Relaxed structures: Os on InAlP2(110)

The contact is strained to fit the semiconductor's face, in one or more orientations, and the learned potential PET-MAD chose the terminations. DFT then relaxed each cell, with the semiconductor's middle held.

A periodic cell with two interfaces (Al21In21Os84P42), relaxed in r2SCAN:
168
Lattice="4.0118 5.692 0 -8.0236 5.692 0 -1.1071 2.3333 45.0877" pbc="T T T"
In -2.006 2.846 0
In 2.006 2.846 0
P -4.012 4.398 0
P 0 4.398 0
In -2.006 8.538 0
P -4.012 10.09 0
Al -4.012 5.692 2.006
Al 0 5.692 2.006
P -6.018 6.986 2.006
P -2.006 6.986 2.006
P 2.006 6.986 2.006
Al -4.012 11.384 2.006
In -2.006 2.846 4.012
P -4.012 4.398 4.012
P 0 4.398 4.012
In -6.018 8.538 4.012
In -2.006 8.538 4.012
P -4.012 10.09 4.012
Al -4.012 5.692 6.018
Al 0 5.692 6.018
P -6.018 6.986 6.018
P -2.006 6.986 6.018
P 2.006 6.986 6.018
Al -4.012 11.384 6.018
In -1.978 2.842 8.039
P -4.004 4.361 7.986
In -2.013 8.511 8.05
In -6.06 8.552 7.989
P -4.035 10.061 8.016
P -0.003 4.454 8.084
Al -3.993 5.675 9.946
P -6.064 6.834 9.878
Al -4.117 11.327 10.031
P -2.012 6.986 10.098
P 2.021 7.082 10.129
Al 0.051 5.723 10.15
In -6.057 8.397 11.758
P -4.079 4.388 11.928
In -2.144 8.583 12.098
P -4.18 10.136 12.076
In -1.927 2.999 12.16
P 0.172 4.476 12.202
Al 2.124 4.851 13.82
Al -4.05 5.401 14.018
P -2.076 7.098 14.211
P 1.368 7.346 14.229
P -6.128 7.7 14.263
Os -0.356 7.114 15.817
Os 2.208 6.096 16.038
Os -5.118 6.541 16.024
Os -5.457 9.189 15.991
Al -3.295 10.711 15.956
Os 0.382 1.931 16.058
Os -2.181 3.005 16.079
Os -4.694 4.008 16.095
Os -0.005 4.487 16.076
Os -2.523 5.584 16.085
Os -2.902 8.175 16.101
Os -0.622 3.137 18.198
Os -3.191 4.157 18.212
Os 1.567 4.681 18.154
Os -5.734 5.185 18.245
Os -0.957 5.729 18.168
Os -3.553 6.768 18.192
Os 1.207 7.276 18.23
Os -6.098 7.78 18.182
Os -1.351 8.309 18.192
Os -4.274 11.922 18.242
Os -3.934 9.357 18.264
Os -2.189 2.961 20.377
Os -0.01 4.518 20.384
Os -2.547 5.554 20.357
Os 2.181 6.064 20.384
Os -5.107 6.584 20.375
Os -0.371 7.103 20.351
Os -7.663 7.623 20.392
Os -2.92 8.134 20.395
Os -5.485 9.17 20.38
Os -0.74 9.688 20.404
Os -3.286 10.728 20.378
Os -0.632 3.131 22.569
Os -3.179 4.163 22.569
Os 1.555 4.683 22.558
Os -5.73 5.2 22.574
Os -0.99 5.72 22.578
Os -3.543 6.753 22.563
Os 1.188 7.268 22.579
Os -6.099 7.784 22.564
Os -1.357 8.301 22.559
Os -3.917 9.34 22.58
Os -4.277 11.929 22.574
Os -2.202 2.957 24.738
Os -2.564 5.55 24.742
Os -2.92 8.134 24.748
Os -5.488 9.169 24.736
Os -3.287 10.726 24.738
Os -0.011 4.509 24.771
Os 2.181 6.065 24.762
Os -5.117 6.588 24.77
Os -0.369 7.1 24.764
Os -7.665 7.622 24.767
Os -0.742 9.686 24.766
Os -3.181 4.157 26.925
Os 1.564 4.68 26.928
Os -5.735 5.206 26.941
Os -1 5.718 26.95
Os -3.543 6.755 26.928
Os -1.354 8.297 26.949
Os -3.915 9.338 26.933
Os -4.279 11.926 26.95
Os -0.642 3.13 26.96
Os 1.2 7.264 26.954
Os -6.092 7.785 26.971
Os -2.237 2.961 29.11
Os 0.003 4.531 29.058
Os -2.579 5.522 29.091
Os 2.175 6.03 29.134
Os -7.684 7.634 29.124
Os -2.93 8.154 29.085
Os -5.473 9.204 29.067
Os -0.726 9.706 29.062
Os -3.297 10.699 29.071
Os -5.091 6.595 29.168
Os -0.376 7.11 29.154
Os -0.693 3.102 31.238
Os -1.075 5.601 31.239
Os -6.135 7.832 31.244
Os -1.38 8.355 31.248
Os -4.274 11.852 31.225
Os -5.729 5.167 31.26
Os -3.545 6.785 31.261
Os 1.159 7.235 31.446
In -3.757 9.365 32.42
In -3.205 4.227 32.455
In -6.684 10.277 32.486
P -5.173 6.654 33.037
P -0.645 7.021 33.011
P 2.921 7.32 33.026
P -3.135 3.724 35.018
P -3.18 9.149 34.985
P -7.014 9.414 34.993
Al -1.07 2.545 35.206
Al -5.169 7.894 35.193
Al -1.066 8.043 35.167
In 0.946 5.19 37.047
In -3.182 10.774 36.965
In -3.123 5.206 37.058
P -1.087 6.702 37.108
P -5.088 12.45 37.068
P -5.193 6.628 37.154
Al -1.107 2.333 39.07
P -3.113 3.627 39.07
Al -5.119 8.025 39.07
Al -1.107 8.025 39.07
P -7.125 9.319 39.07
P -3.113 9.319 39.07
In -3.113 5.179 41.076
In 0.899 5.179 41.076
P -5.119 6.731 41.076
P -1.107 6.731 41.076
In -3.113 10.871 41.076
P -5.119 12.423 41.076
Al -1.107 2.333 43.082
Al -5.119 8.025 43.082
Al -1.107 8.025 43.082
P -7.125 9.319 43.082
P -3.113 9.319 43.082
P 0.899 9.319 43.082

A periodic cell with two interfaces (Al21In22Os85P42), relaxed in r2SCAN:
170
Lattice="4.0118 5.692 0 -8.0236 5.692 0 -2.2629 -2.8011 45.4416" pbc="T T T"
In -2.006 2.846 0
In 2.006 2.846 0
P -4.012 4.398 0
P 0 4.398 0
In -2.006 8.538 0
P -4.012 10.09 0
P -2.006 1.294 2.006
Al -8.024 5.692 2.006
Al -4.012 5.692 2.006
Al 0 5.692 2.006
P -6.018 6.986 2.006
P -2.006 6.986 2.006
In -2.006 2.846 4.012
P -4.012 4.398 4.012
P 0 4.398 4.012
In -6.018 8.538 4.012
In -2.006 8.538 4.012
P -4.012 10.09 4.012
P -2.006 1.294 6.018
Al -8.024 5.692 6.018
Al -4.012 5.692 6.018
Al 0 5.692 6.018
P -6.018 6.986 6.018
P -2.006 6.986 6.018
In -2.008 2.938 7.929
P 0.018 4.411 8.026
In -1.964 8.561 8.037
P -4.059 9.968 7.96
P -4.001 4.486 8.066
In -6.086 8.417 8.148
P -1.927 1.191 9.76
Al -0.046 5.849 9.926
Al -8.027 5.433 10.011
Al -3.962 5.905 10.027
P -6.149 6.898 10.221
P -1.954 7.247 10.182
In -1.898 2.541 11.781
P 0.328 4.986 12.133
P -4.404 9.69 12.107
P -3.567 4.95 12.183
In -1.687 8.262 12.75
In -6.698 7.441 12.814
Os 1.954 4.428 13.754
Os -0.646 3.846 13.928
Os -4.205 8.007 13.915
Os -1.174 1.235 14.039
Os -3.266 3.328 13.951
Os -7.43 4.928 13.988
Os -5.041 5.37 13.959
Os -2.424 5.877 13.995
Os 0.211 6.407 13.976
Os -4.612 9.478 16.037
Os -2.402 0.161 16.08
Os -4.291 2.265 16.134
Os -1.705 2.755 16.092
Os 0.854 3.266 16.075
Os -3.543 4.834 16.086
Os -0.966 5.366 16.077
Os -5.355 6.936 16.107
Os -2.776 7.442 16.104
Os 0.148 0.706 16.169
Os -6.075 4.303 16.184
Os 1.951 4.321 18.243
Os -1.341 1.226 18.28
Os -5.711 2.772 18.293
Os -3.156 3.291 18.269
Os -0.6 3.807 18.252
Os -7.54 4.843 18.276
Os -4.985 5.382 18.266
Os -2.429 5.89 18.266
Os 0.127 6.408 18.263
Os -6.802 7.451 18.264
Os -4.252 7.956 18.277
Os -3.52 4.837 20.445
Os -0.965 5.353 20.447
Os -4.623 9.495 20.439
Os -2.424 0.174 20.462
Os 0.126 0.698 20.457
Os -4.25 2.25 20.47
Os -1.7 2.771 20.454
Os 0.856 3.29 20.466
Os -6.078 4.328 20.464
Os -5.345 6.911 20.479
Os -2.799 7.422 20.463
Os -3.891 0.714 22.631
Os -1.331 1.233 22.637
Os -5.71 2.787 22.621
Os -0.606 3.816 22.64
Os -7.534 4.855 22.645
Os -4.981 5.37 22.633
Os -2.423 5.884 22.645
Os -6.806 7.443 22.635
Os -3.155 3.295 22.651
Os 1.949 4.336 22.653
Os -4.253 7.967 22.667
Os -2.421 0.181 24.829
Os 0.125 0.693 24.831
Os -4.254 2.25 24.842
Os -1.702 2.765 24.843
Os 0.86 3.286 24.836
Os -8.63 3.819 24.837
Os -6.086 4.316 24.84
Os -3.526 4.843 24.807
Os -0.972 5.362 24.837
Os -5.351 6.906 24.836
Os -2.783 7.421 24.819
Os -3.876 0.712 26.989
Os -1.316 1.23 27.024
Os -5.731 2.79 27
Os -3.175 3.305 27.025
Os -0.608 3.831 26.988
Os -4.976 5.343 26.957
Os -2.437 5.898 26.99
Os -6.799 7.439 26.966
Os -4.26 7.972 26.961
Os 1.955 4.332 27.062
Os -7.506 4.867 27.055
Os -2.436 0.213 29.108
Os -4.28 2.164 29.138
Os -1.718 2.767 29.133
Os -3.535 4.831 29.119
Os -0.99 5.35 29.132
Al -5.362 6.836 29.118
Os -2.836 7.404 29.118
Os 0.126 0.693 29.186
Os 0.786 3.342 29.193
Os -8.645 3.75 29.181
Os -6.062 4.28 29.628
P -0.672 4.002 31.005
P -7.803 4.97 31.01
Al -5.759 2.344 31.268
Al -2.892 2.54 31.345
P -4.348 4.465 31.322
In -5.926 8.591 31.463
In -0.34 5.449 33.284
In -0.233 0.119 33.377
P -2.393 1.426 33.395
P -6.192 1.552 33.438
In -4.267 5.829 33.416
P -6.255 7.357 33.6
Al -2.326 2.781 35.396
Al -6.224 2.899 35.407
P -0.319 4.087 35.416
P -8.234 4.212 35.369
P -4.241 4.198 35.377
Al 1.772 2.963 35.532
In -4.306 0.017 37.392
In -0.242 0.045 37.412
P -6.274 1.609 37.41
P -2.284 1.552 37.426
In -4.247 5.721 37.409
P -6.251 7.279 37.452
Al -6.275 2.891 39.424
Al -2.263 2.891 39.424
Al 1.749 2.891 39.424
P -8.281 4.185 39.424
P -4.269 4.185 39.424
P -0.257 4.185 39.424
In -4.269 0.045 41.43
In -0.257 0.045 41.43
P -6.275 1.597 41.43
P -2.263 1.597 41.43
In -4.269 5.737 41.43
P -6.275 7.289 41.43
Al -6.275 2.891 43.436
Al -2.263 2.891 43.436
Al 1.749 2.891 43.436
P -8.281 4.185 43.436
P -4.269 4.185 43.436
P -0.257 4.185 43.436
